Relaxed structures from a DFT study of an adatom of Na on free-standing monolayer InSe

They can include metastable forms and reference structures, such as a clean host or a free molecule. Learned potentials proposed many of the starting structures, and made any amorphous part.

A slab (In72NaSe72, charge -1), relaxed in r2SCAN+rVV10:
145
Lattice="24.0428 0 0 -12.0214 20.8217 0 0 0 21" pbc="T T F"
Se 9.795 19.537 6.954
Se 7.966 16.14 7.236
Se 5.939 19.651 7.236
Se 0.001 2.292 7.279
Se 8.004 2.31 7.324
Se 12.012 2.316 7.283
Se 16.019 2.319 7.254
Se 20.037 2.305 7.265
Se -1.997 5.787 7.305
Se 2.003 5.769 7.291
Se 6.003 5.777 7.323
Se 10.013 5.781 7.293
Se 14.024 5.788 7.274
Se 18.036 5.783 7.274
Se -0.005 9.239 7.308
Se 3.997 9.23 7.303
Se 8.012 9.246 7.283
Se -4.008 9.254 7.281
Se 12.024 9.251 7.274
Se 16.03 9.255 7.279
Se -6.012 12.724 7.281
Se -2.013 12.719 7.287
Se 1.987 12.708 7.282
Se 5.985 12.694 7.256
Se 10.018 12.714 7.255
Se 14.026 12.729 7.274
Se -8.008 16.199 7.306
Se -4.023 16.199 7.308
Se -0.023 16.188 7.282
Se 3.97 16.173 7.252
Se 12.014 16.201 7.266
Se -10.036 19.678 7.279
Se -6.026 19.673 7.292
Se -2.029 19.669 7.303
Se 1.963 19.658 7.256
Se 3.998 2.308 7.388
In 15.992 -0.001 8.525
In -1.974 3.436 8.538
In 14.027 3.47 8.544
In 18.04 3.455 8.533
In 16.035 6.937 8.548
In 10.018 10.414 8.544
In 14.025 10.419 8.548
In 3.998 13.87 8.54
In 7.994 13.85 8.525
In 12.011 13.896 8.533
In 1.989 17.349 8.54
In 5.986 17.337 8.511
In -10.033 17.396 8.538
In 9.962 17.383 8.467
In 11.699 20.636 8.516
In 8.013 20.758 8.467
In 12.006 -0.001 8.555
In 1.949 3.417 8.636
In 6.008 3.469 8.617
In 10.015 3.467 8.572
In -4.003 6.937 8.558
In 0.024 6.913 8.581
In 3.974 6.913 8.587
In 8.01 6.94 8.572
In 12.022 6.941 8.554
In -6.008 10.413 8.555
In -2.008 10.405 8.564
In 1.999 10.4 8.569
In 6.001 10.398 8.555
In -8.016 13.887 8.558
In -4.015 13.881 8.564
In -0.009 13.876 8.558
In -6.023 17.387 8.582
In -2.016 17.353 8.57
In -8.09 20.803 8.637
In -4.048 20.807 8.587
In 1.125 0.649 10.752
In 12.044 0.001 11.337
In 16.027 0 11.303
In -1.988 3.461 11.325
In 14.042 3.472 11.328
In 18.044 3.461 11.316
In -3.999 6.947 11.34
In 12.032 6.947 11.338
In 16.04 6.94 11.332
In -6.005 10.415 11.339
In -2.005 10.415 11.347
In 6.023 10.43 11.337
In 10.028 10.425 11.328
In 14.029 10.422 11.332
In -8.005 13.885 11.34
In -4.005 13.878 11.347
In 0.002 13.883 11.342
In 4.014 13.887 11.326
In 8.014 13.881 11.303
In 12.019 13.898 11.316
In -10.018 17.37 11.325
In 2.012 17.355 11.326
In 6.02 17.357 11.295
In 10.029 17.439 11.267
In 8.095 20.788 11.266
In 4.166 0.004 11.416
In 6.063 3.501 11.396
In 10.041 3.474 11.355
In 2.086 3.604 11.414
In 0.024 6.941 11.374
In 4.014 6.974 11.376
In 8.029 6.959 11.355
In 2.008 10.419 11.353
In -5.998 17.372 11.374
In -1.995 17.351 11.354
In -3.974 20.811 11.376
Se 8.028 16.19 12.532
Se 6.013 19.68 12.532
Se 12.05 2.315 12.617
Se 16.039 2.31 12.596
Se 20.042 2.284 12.563
Se -2.009 5.791 12.611
Se 10.036 5.794 12.624
Se 14.035 5.786 12.608
Se 18.037 5.775 12.604
Se -4.01 9.259 12.623
Se -0.003 9.275 12.628
Se 4.028 9.297 12.633
Se 8.03 9.278 12.617
Se 12.028 9.262 12.608
Se 16.03 9.255 12.607
Se -6.008 12.72 12.624
Se -1.999 12.727 12.623
Se 2.011 12.739 12.616
Se 6.017 12.738 12.607
Se 10.02 12.736 12.596
Se 14.02 12.734 12.604
Se -8.011 16.187 12.612
Se -3.991 16.182 12.629
Se 0.016 16.194 12.616
Se 4.018 16.201 12.59
Se 11.999 16.216 12.564
Se 9.914 19.606 12.634
Se -1.956 19.662 12.633
Se 2.018 19.664 12.607
Se 8.063 2.313 12.652
Se 0.026 2.447 12.662
Se 4.072 2.352 12.676
Se 6.035 5.826 12.652
Se 2.036 5.909 12.745
Se -9.889 19.621 12.662
Se -5.885 19.63 12.747
Na 11.964 20.789 14.046

A slab (In72NaSe72, charge -1), relaxed in HSE06:
145
Lattice="24.2335 0 0 -12.1167 20.9868 0 0 0 21" pbc="T T F"
Se 9.863 19.685 7.019
Se 0.004 2.332 7.315
Se 12.111 2.334 7.321
Se 16.149 2.336 7.299
Se 20.198 2.316 7.324
Se -2.014 5.835 7.345
Se 2.022 5.825 7.328
Se 10.095 5.829 7.329
Se 14.137 5.834 7.315
Se 18.18 5.827 7.318
Se -4.041 9.327 7.322
Se -0.005 9.316 7.345
Se 4.031 9.31 7.337
Se 8.077 9.322 7.321
Se 12.12 9.326 7.315
Se 16.157 9.329 7.321
Se -6.059 12.824 7.322
Se -2.029 12.82 7.327
Se 2.003 12.812 7.322
Se 6.032 12.797 7.296
Se 10.098 12.817 7.3
Se 14.136 12.831 7.318
Se -8.07 16.325 7.345
Se -4.051 16.325 7.345
Se -0.02 16.316 7.322
Se 4.006 16.304 7.299
Se 8.032 16.272 7.298
Se 12.105 16.334 7.324
Se -10.095 19.825 7.315
Se -6.062 19.826 7.328
Se -2.039 19.822 7.337
Se 1.982 19.812 7.296
Se 5.991 19.807 7.298
Se 4.035 2.33 7.416
Se 8.071 2.33 7.357
Se 6.053 5.825 7.357
In 6.031 17.473 8.549
In 10.039 17.517 8.518
In 11.807 20.809 8.514
In 8.073 20.923 8.518
In 16.115 -0.001 8.551
In -1.987 3.47 8.564
In 1.977 3.451 8.649
In 6.058 3.498 8.627
In 10.096 3.496 8.586
In 14.14 3.497 8.564
In 18.183 3.482 8.56
In -4.034 6.993 8.579
In 0.024 6.972 8.597
In 4.011 6.975 8.599
In 8.076 6.996 8.586
In 12.119 6.997 8.571
In 16.163 6.992 8.568
In -6.056 10.495 8.574
In -2.024 10.488 8.582
In 2.015 10.484 8.585
In 6.05 10.483 8.571
In 10.099 10.497 8.564
In 14.137 10.502 8.568
In -8.078 13.997 8.579
In -4.046 13.99 8.582
In -0.009 13.986 8.576
In 4.029 13.98 8.562
In 8.056 13.956 8.551
In 12.107 14.006 8.56
In -10.105 17.531 8.564
In -6.067 17.522 8.597
In -2.03 17.49 8.585
In 2.005 17.486 8.562
In -8.14 20.974 8.649
In -4.071 20.973 8.599
In -0.014 20.984 8.571
In 1.161 0.67 10.75
In 16.139 -0.002 11.342
In 8.068 13.978 11.342
In 6.059 17.489 11.347
In 10.091 17.57 11.334
In 8.145 20.94 11.334
In 4.199 0.007 11.445
In 12.133 0 11.368
In -2.004 3.495 11.364
In 6.112 3.529 11.421
In 10.121 3.503 11.383
In 14.152 3.5 11.362
In 18.186 3.485 11.357
In 2.106 3.633 11.444
In -4.033 7.002 11.375
In 0.02 6.999 11.403
In 4.048 7.031 11.402
In 8.094 7.014 11.383
In 12.127 7.002 11.369
In 16.166 6.994 11.366
In -6.054 10.496 11.373
In -2.023 10.497 11.38
In 2.022 10.5 11.384
In 6.067 10.508 11.368
In 10.107 10.506 11.362
In 14.14 10.504 11.367
In -8.069 13.993 11.375
In -4.038 13.987 11.38
In -0.001 13.991 11.375
In 4.041 13.993 11.363
In 12.111 14.007 11.357
In -10.092 17.504 11.365
In -6.045 17.505 11.403
In -2.012 17.488 11.384
In 2.022 17.49 11.363
In -4.004 20.977 11.401
Se 12.142 2.333 12.626
Se 16.161 2.328 12.612
Se 20.202 2.305 12.584
Se -2.025 5.844 12.628
Se 10.115 5.84 12.633
Se 14.145 5.832 12.62
Se 18.179 5.821 12.618
Se -4.043 9.334 12.636
Se -0.003 9.348 12.639
Se 8.091 9.349 12.626
Se 12.123 9.334 12.62
Se 16.156 9.328 12.619
Se 4.056 9.367 12.643
Se -6.055 12.819 12.636
Se -2.017 12.827 12.635
Se 2.021 12.835 12.628
Se 6.055 12.828 12.623
Se 10.097 12.831 12.612
Se 14.131 12.833 12.618
Se -8.068 16.311 12.628
Se -4.023 16.31 12.639
Se 0.009 16.32 12.628
Se 4.036 16.322 12.61
Se 8.074 16.294 12.559
Se 12.097 16.342 12.584
Se -1.976 19.816 12.643
Se 2.02 19.817 12.623
Se 6.031 19.832 12.559
Se 8.126 2.332 12.657
Se 4.109 2.372 12.683
Se 0.031 2.477 12.672
Se 6.083 5.872 12.657
Se 2.053 5.956 12.746
Se -9.957 19.775 12.672
Se -5.933 19.787 12.746
Se 9.879 19.695 12.763
Na 12.026 20.934 13.981

A slab (In72NaSe72, charge -2, net moment 1 μB), relaxed in r2SCAN+rVV10:
145
Lattice="24.0428 0 0 -12.0214 20.8217 0 0 0 21" pbc="T T F"
Se 14.142 12.675 6.796
Se 9.91 12.679 6.875
Se 0.004 2.327 7.001
Se 3.995 2.296 7.018
Se 8.022 2.307 7.028
Se 12.04 2.304 7.03
Se 20.044 2.302 7.043
Se -2.006 5.785 7.041
Se 1.997 5.78 7.042
Se 5.994 5.768 7.008
Se 10.021 5.775 7.002
Se 14.037 5.775 7.012
Se 18.036 5.776 7.036
Se 7.975 9.22 7.001
Se 16.045 9.235 7.004
Se -4.001 9.26 7.025
Se -0.004 9.263 7.043
Se 3.99 9.252 7.038
Se 12.018 9.257 6.99
Se -5.993 12.745 7.028
Se -5.991 19.657 7.029
Se -1.982 19.663 7.044
Se 16.049 2.296 7.053
Se -2.001 12.74 7.052
Se 2.005 12.734 7.06
Se 6.007 12.73 7.074
Se -4.006 16.206 7.053
Se 0.025 16.2 7.062
Se 4.051 16.195 7.091
Se 6.035 19.637 7.071
Se 10.019 19.61 7.079
Se 2.031 19.657 7.059
Se 12.034 16.092 7.15
Se -8.074 16.241 7.168
Se 8.1 16.19 7.156
Se -10.016 19.546 7.181
In 9.992 10.435 8.231
In 14.034 10.47 8.225
In 12.055 13.596 8.244
In 24.028 0.007 8.268
In -1.995 3.462 8.308
In 1.998 3.457 8.305
In 6.004 3.459 8.285
In 10.033 3.472 8.291
In 14.042 3.472 8.304
In 18.051 3.467 8.32
In -0.005 6.947 8.312
In 4.009 6.937 8.304
In 8.008 6.922 8.278
In 16.029 6.947 8.3
In -4.012 6.95 8.306
In 12.028 6.954 8.268
In -6.018 10.422 8.284
In -2.011 10.42 8.315
In 2 10.416 8.325
In 6.008 10.403 8.308
In 15.981 13.845 8.275
In -4.013 13.891 8.327
In 0.003 13.885 8.336
In 2.038 17.347 8.344
In -6.01 17.358 8.343
In -1.992 17.35 8.323
In -8 20.803 8.297
In -3.996 20.816 8.309
In 0.024 20.819 8.318
In 4.042 20.804 8.337
In 8.043 20.806 8.335
In 8.064 13.845 8.354
In 4.015 13.875 8.352
In 6.08 17.33 8.374
In 10.113 17.326 8.542
In 13.914 17.234 8.556
In 23.989 0.029 11.03
In 9.989 10.407 11.02
In 13.954 10.581 11.019
In 11.713 14.068 11.001
In 8.044 0.009 11.099
In 12.053 0.003 11.105
In 20.055 0.014 11.122
In 4.121 0.099 11.069
In -2.009 3.486 11.103
In 1.998 3.468 11.098
In 6.034 3.5 11.073
In 10.042 3.485 11.079
In 14.042 3.483 11.093
In 18.033 3.5 11.108
In 4.003 6.936 11.092
In 8.015 6.93 11.062
In -0.012 6.955 11.099
In 12.032 6.962 11.053
In 16 7.002 11.086
In 20.016 6.968 11.095
In -2.028 10.427 11.104
In 1.991 10.417 11.114
In 5.996 10.383 11.097
In 17.997 10.442 11.072
In -4.047 13.9 11.114
In -0.015 13.885 11.123
In 4 13.877 11.136
In 15.926 13.908 11.072
In 2.051 17.347 11.132
In -5.988 17.38 11.123
In -1.979 17.354 11.112
In 4.046 20.809 11.126
In 8.002 13.807 11.161
In 6.127 17.329 11.16
In 10.424 16.675 11.287
In 13.928 17.316 11.399
Se 10.025 19.581 12.242
Se 10.033 5.799 12.342
Se 8.006 9.216 12.34
Se 12.022 9.283 12.284
Se 15.952 9.339 12.313
Se -6.079 12.75 12.345
Se 13.833 12.89 12.286
Se -9.95 19.835 12.308
Se -0.007 2.322 12.382
Se 8.034 2.335 12.354
Se 12.037 2.325 12.368
Se 16.039 2.321 12.378
Se 20.033 2.346 12.391
Se 4.039 2.378 12.383
Se -2.021 5.806 12.37
Se 1.992 5.786 12.366
Se 6.018 5.792 12.363
Se 14.02 5.802 12.357
Se 18.002 5.828 12.367
Se 3.985 9.237 12.38
Se -4.044 9.281 12.367
Se -0.023 9.264 12.38
Se 9.958 12.594 12.423
Se -2.036 12.737 12.386
Se 1.98 12.723 12.403
Se 5.958 12.668 12.408
Se -7.937 16.191 12.411
Se -3.981 16.212 12.395
Se 0.025 16.202 12.394
Se 4.057 16.195 12.404
Se -5.978 19.7 12.403
Se -1.977 19.676 12.38
Se 2.026 19.67 12.397
Se 6.046 19.665 12.416
Se 8.068 16.11 12.455
Se 12.239 16.662 13.259
Na 12.016 19.265 14.204

A slab (In72NaSe72, charge +1), relaxed in HSE06:
145
Lattice="24.2335 0 0 -12.1167 20.9868 0 0 0 21" pbc="T T F"
Se 0.016 2.341 6.923
Se 20.178 2.341 6.923
Se -2.019 5.859 6.945
Se -10.071 19.806 6.944
Se 6.032 19.806 6.944
Se 10.097 19.801 6.925
Se 4.047 2.334 6.983
Se 8.08 2.332 6.989
Se 12.114 2.332 6.99
Se 16.147 2.334 6.983
Se 2.026 5.836 6.983
Se 6.062 5.832 6.99
Se 10.097 5.83 6.992
Se 14.132 5.832 6.99
Se 18.169 5.835 6.983
Se -4.041 9.336 6.982
Se 0.002 9.336 6.982
Se 4.041 9.329 6.99
Se 8.078 9.327 6.992
Se 12.116 9.327 6.992
Se 16.154 9.329 6.99
Se -6.058 12.825 6.988
Se -2.019 12.828 6.987
Se 2.019 12.826 6.988
Se 6.058 12.823 6.99
Se 10.097 12.821 6.991
Se 14.137 12.823 6.99
Se -8.071 16.316 6.982
Se -4.036 16.322 6.987
Se -0.002 16.322 6.987
Se 4.032 16.317 6.982
Se 8.076 16.315 6.983
Se 12.119 16.314 6.983
Se -6.049 19.818 6.982
Se -2.019 19.82 6.988
Se 2.011 19.818 6.982
In -2.019 3.51 8.13
In -12.105 20.98 8.129
In 8.066 20.98 8.129
In 8.083 0 8.242
In 12.112 0 8.242
In 2.023 3.5 8.207
In 6.069 3.503 8.241
In 10.098 3.501 8.245
In 14.126 3.503 8.241
In 18.172 3.5 8.207
In -4.041 7.007 8.221
In 0.002 7.007 8.221
In 4.049 7.002 8.241
In 8.082 6.998 8.247
In 12.113 6.998 8.247
In 16.146 7.002 8.241
In -6.061 10.497 8.242
In -2.02 10.499 8.238
In 2.022 10.497 8.242
In 6.061 10.492 8.246
In 10.097 10.489 8.247
In 14.134 10.492 8.246
In -8.076 13.987 8.242
In -4.038 13.991 8.243
In -0.001 13.992 8.243
In 4.037 13.987 8.242
In 8.077 13.98 8.242
In 12.117 13.98 8.242
In -10.089 17.481 8.221
In -6.053 17.486 8.237
In -2.019 17.488 8.243
In 2.014 17.486 8.238
In 6.05 17.482 8.222
In 10.097 17.484 8.209
In -8.067 20.983 8.221
In 4.028 20.983 8.221
In -2.019 3.542 10.918
In -12.077 20.963 10.918
In 8.039 20.963 10.917
In 4.053 -0.001 11.021
In 8.082 0 11.042
In 12.113 0 11.042
In 16.142 -0.001 11.021
In 2.082 3.534 11.013
In 6.076 3.505 11.042
In 10.097 3.5 11.046
In 14.119 3.504 11.042
In 18.113 3.533 11.013
In -4.045 7.008 11.021
In 0.006 7.008 11.021
In 4.053 7.007 11.042
In 8.082 6.998 11.048
In 12.113 6.998 11.048
In 16.141 7.007 11.042
In -6.06 10.496 11.042
In -2.02 10.498 11.037
In 2.021 10.497 11.042
In 6.06 10.492 11.047
In 10.097 10.489 11.048
In 14.134 10.492 11.047
In -8.076 13.988 11.042
In -4.038 13.991 11.043
In -0.001 13.992 11.043
In 4.037 13.988 11.043
In 8.075 13.973 11.043
In 12.119 13.973 11.043
In 10.098 17.418 11.014
In -10.089 17.477 11.021
In -6.054 17.487 11.037
In -2.019 17.488 11.043
In 2.016 17.487 11.037
In 6.051 17.477 11.022
Se -0.026 2.315 12.201
Se 20.22 2.315 12.201
Se 10.097 19.851 12.201
Se 4.04 2.328 12.291
Se 8.079 2.33 12.302
Se 12.116 2.33 12.302
Se 16.155 2.327 12.291
Se -2.02 5.808 12.259
Se 2.016 5.832 12.291
Se 6.059 5.83 12.303
Se 10.097 5.829 12.304
Se 14.136 5.83 12.303
Se 18.179 5.832 12.291
Se -4.037 9.321 12.292
Se -0.002 9.322 12.292
Se 4.037 9.329 12.302
Se 8.077 9.328 12.304
Se 12.117 9.328 12.304
Se 16.157 9.329 12.303
Se -6.058 12.825 12.299
Se -2.02 12.823 12.298
Se 2.019 12.825 12.3
Se 6.056 12.826 12.303
Se 10.097 12.825 12.303
Se 14.138 12.826 12.303
Se -8.082 16.327 12.292
Se -4.04 16.324 12.298
Se 0.002 16.324 12.298
Se 4.043 16.328 12.292
Se 8.073 16.325 12.292
Se 12.121 16.325 12.292
Se -10.115 19.831 12.259
Se -6.064 19.822 12.292
Se -2.019 19.82 12.299
Se 2.025 19.822 12.292
Se 6.075 19.831 12.259
Na 22.217 1.178 14.077

A slab (In72NaSe72, net moment 1 μB), relaxed in HSE06:
145
Lattice="24.2335 0 0 -12.1167 20.9868 0 0 0 21" pbc="T T F"
Se 4.04 2.346 7.03
Se 8.075 2.336 7.046
Se 12.11 2.334 7.049
Se 16.144 2.336 7.047
Se 20.18 2.345 7.031
Se -0.007 2.372 6.99
Se -2.029 5.843 7.036
Se 2.015 5.843 7.036
Se 6.053 5.834 7.045
Se 10.091 5.83 7.049
Se 14.129 5.83 7.049
Se 18.166 5.834 7.045
Se -4.044 9.329 7.043
Se -0.007 9.332 7.041
Se 4.03 9.329 7.043
Se 8.068 9.325 7.044
Se 12.11 9.323 7.044
Se 16.151 9.325 7.043
Se -6.055 12.817 7.032
Se -2.022 12.824 7.04
Se 2.008 12.824 7.04
Se 6.041 12.818 7.032
Se 10.083 12.813 7.027
Se 14.137 12.813 7.027
Se -8.053 16.307 6.986
Se -4.033 16.32 7.033
Se -0.007 16.323 7.042
Se 4.019 16.32 7.033
Se 8.039 16.306 6.987
Se 12.11 16.302 6.966
Se -10.084 19.834 6.968
Se -6.05 19.824 7.029
Se -2.023 19.823 7.044
Se 2.009 19.823 7.045
Se 6.037 19.824 7.03
Se 10.071 19.834 6.968
In -0.007 0.018 8.166
In 12.109 13.983 8.248
In -10.09 17.482 8.167
In 10.077 17.482 8.165
In 4.04 0.006 8.251
In 8.081 0.006 8.295
In 12.11 0.004 8.302
In 16.138 0.006 8.296
In 20.18 0.006 8.252
In -2.029 3.511 8.273
In 2.015 3.511 8.272
In 6.06 3.505 8.296
In 10.094 3.501 8.304
In 14.126 3.501 8.304
In 18.16 3.506 8.297
In -0.007 7.003 8.292
In 4.034 7.001 8.297
In 8.073 6.995 8.302
In 12.11 6.993 8.303
In 16.147 6.996 8.302
In 20.185 7.001 8.297
In -2.025 10.495 8.297
In 2.011 10.495 8.297
In 6.048 10.49 8.295
In 10.089 10.484 8.294
In 14.131 10.484 8.293
In 18.171 10.49 8.295
In -8.074 13.985 8.267
In -4.039 13.989 8.288
In -0.007 13.991 8.296
In 4.025 13.989 8.289
In 8.061 13.985 8.268
In -6.054 17.487 8.268
In -2.021 17.491 8.296
In 2.008 17.491 8.296
In 6.04 17.486 8.269
In -0.007 0.051 10.959
In -10.064 17.463 10.958
In 10.049 17.464 10.957
In 4.097 0.038 11.06
In 8.089 0.007 11.098
In 12.11 0.004 11.104
In 16.131 0.007 11.099
In 20.122 0.038 11.061
In 2.017 3.511 11.075
In 6.065 3.512 11.098
In 10.095 3.502 11.105
In 14.125 3.502 11.106
In 18.155 3.511 11.099
In 22.202 3.51 11.075
In -0.007 7.001 11.093
In 4.034 7.001 11.099
In 8.073 6.996 11.104
In 12.11 6.993 11.104
In 16.147 6.996 11.104
In 20.185 7 11.099
In -2.026 10.495 11.098
In 2.012 10.495 11.098
In 6.05 10.492 11.097
In 10.086 10.477 11.097
In 14.133 10.477 11.096
In 18.17 10.491 11.097
In 12.11 13.92 11.055
In -4.041 13.99 11.09
In -0.007 13.992 11.097
In 4.028 13.99 11.09
In 8.064 13.981 11.071
In 16.156 13.981 11.07
In -6.052 17.489 11.071
In -2.022 17.491 11.097
In 2.009 17.491 11.097
In 6.038 17.49 11.072
Se 12.109 16.35 12.239
Se -10.128 19.806 12.239
Se 10.114 19.806 12.238
Se -0.007 2.311 12.313
Se 4.029 2.336 12.342
Se 20.19 2.336 12.344
Se -2.025 5.825 12.347
Se 2.011 5.826 12.346
Se -6.07 12.832 12.343
Se 6.055 12.832 12.344
Se 10.087 12.828 12.339
Se 14.133 12.828 12.338
Se -8.103 16.334 12.307
Se -4.052 16.325 12.343
Se 4.038 16.325 12.344
Se 8.089 16.334 12.307
Se -6.063 19.817 12.342
Se 6.049 19.817 12.343
Se 8.071 2.333 12.357
Se 12.11 2.333 12.362
Se 16.148 2.333 12.358
Se 6.05 5.834 12.359
Se 10.09 5.832 12.361
Se 14.129 5.832 12.361
Se 18.169 5.834 12.359
Se -4.045 9.33 12.355
Se -0.007 9.328 12.353
Se 4.031 9.331 12.355
Se 8.068 9.33 12.358
Se 12.11 9.33 12.356
Se 16.151 9.33 12.357
Se -2.028 12.828 12.352
Se 2.014 12.828 12.352
Se -0.007 16.323 12.354
Se -2.024 19.819 12.359
Se 2.011 19.819 12.359
Na 12.111 18.652 14.034

A slab (In72NaSe72, net moment 1 μB), relaxed in HSE06:
145
Lattice="24.2335 0 0 -12.1167 20.9868 0 0 0 21" pbc="T T F"
Se 0.021 2.344 6.955
Se 4.055 2.334 7.011
Se 8.088 2.333 7.034
Se 12.117 2.333 7.046
Se 16.141 2.332 7.034
Se 20.174 2.342 6.97
Se 2.03 5.843 7.012
Se 6.069 5.836 7.033
Se 10.1 5.833 7.049
Se 18.164 5.841 7.03
Se -2.021 5.867 6.98
Se -4.043 9.342 7.028
Se 0.005 9.344 7.022
Se 4.045 9.336 7.036
Se 16.152 9.331 7.048
Se -6.057 12.826 7.04
Se -2.017 12.831 7.034
Se 2.022 12.83 7.039
Se 6.06 12.825 7.049
Se 14.137 12.821 7.05
Se -8.068 16.312 7.029
Se -4.033 16.321 7.033
Se 0 16.323 7.038
Se 4.033 16.316 7.041
Se 8.071 16.31 7.037
Se 12.121 16.307 7.031
Se -10.066 19.8 6.98
Se -6.042 19.816 7.021
Se -2.014 19.82 7.037
Se 2.011 19.818 7.04
Se 6.027 19.802 6.995
Se 10.097 19.797 6.972
Se 14.132 5.833 7.052
Se 8.082 9.329 7.051
Se 12.117 9.328 7.057
Se 10.098 12.82 7.055
In -2.017 3.515 8.161
In 2.028 3.503 8.232
In -12.1 20.981 8.162
In 8.065 20.979 8.173
In 8.085 0.001 8.285
In 12.113 0.001 8.297
In 6.07 3.503 8.277
In 10.099 3.501 8.299
In 14.128 3.502 8.301
In 18.167 3.503 8.254
In -4.042 7.009 8.263
In 0.005 7.009 8.253
In 4.049 7.003 8.278
In 8.082 6.998 8.302
In 12.113 6.998 8.31
In 16.147 7.003 8.3
In -6.06 10.498 8.295
In -2.018 10.501 8.281
In 2.024 10.499 8.288
In 6.062 10.493 8.302
In 10.098 10.489 8.312
In 14.135 10.493 8.31
In -8.074 13.987 8.296
In -4.036 13.992 8.291
In 0.001 13.993 8.293
In 4.038 13.987 8.3
In 8.078 13.982 8.304
In 12.119 13.981 8.302
In -10.087 17.479 8.264
In -6.051 17.486 8.281
In -2.018 17.489 8.292
In 2.014 17.486 8.295
In 6.051 17.482 8.28
In 10.099 17.479 8.257
In -8.063 20.984 8.252
In 4.029 20.983 8.278
In -2.013 3.547 10.953
In 2.091 3.539 11.041
In -12.072 20.968 10.954
In 8.037 20.963 10.966
In 4.054 0 11.054
In 8.083 0.002 11.087
In 12.114 0.001 11.099
In 16.145 0 11.081
In 6.078 3.503 11.08
In 10.1 3.501 11.101
In 14.122 3.503 11.104
In 18.112 3.537 11.063
In -4.044 7.009 11.066
In 0.008 7.008 11.055
In 4.054 7.01 11.081
In 8.081 6.997 11.104
In 12.113 6.999 11.112
In 16.144 7.01 11.103
In -6.058 10.498 11.097
In -2.017 10.499 11.083
In 2.023 10.497 11.089
In 6.062 10.494 11.104
In 10.099 10.488 11.114
In 14.137 10.493 11.112
In -8.074 13.989 11.098
In -4.037 13.992 11.092
In 0.001 13.992 11.094
In 4.038 13.988 11.102
In 8.076 13.976 11.107
In 12.123 13.974 11.105
In 10.099 17.414 11.066
In -10.089 17.478 11.067
In -6.053 17.488 11.082
In -2.018 17.489 11.093
In 2.016 17.487 11.096
In 6.053 17.479 11.083
Se -0.014 2.324 12.234
Se 20.223 2.323 12.239
Se 10.104 19.85 12.24
Se 4.043 2.328 12.325
Se 8.077 2.33 12.348
Se 16.157 2.329 12.349
Se -2.015 5.813 12.298
Se 2.018 5.834 12.326
Se 6.052 5.826 12.345
Se 18.182 5.836 12.343
Se -4.032 9.322 12.34
Se 0 9.319 12.333
Se 4.037 9.327 12.35
Se -2.019 12.823 12.346
Se -8.079 16.331 12.34
Se -4.04 16.325 12.345
Se 4.043 16.327 12.35
Se 12.127 16.326 12.346
Se -10.109 19.833 12.298
Se -6.065 19.826 12.332
Se -2.022 19.82 12.35
Se 2.025 19.823 12.349
Se 6.078 19.833 12.318
Se 12.115 2.33 12.36
Se 10.095 5.828 12.362
Se 14.138 5.83 12.362
Se 8.076 9.325 12.364
Se 12.119 9.328 12.369
Se 16.162 9.332 12.363
Se -6.054 12.828 12.352
Se 2.017 12.823 12.352
Se 6.056 12.825 12.363
Se 10.099 12.826 12.364
Se 14.144 12.828 12.364
Se -0.001 16.323 12.351
Se 8.076 16.326 12.352
Na 22.221 1.172 14.045
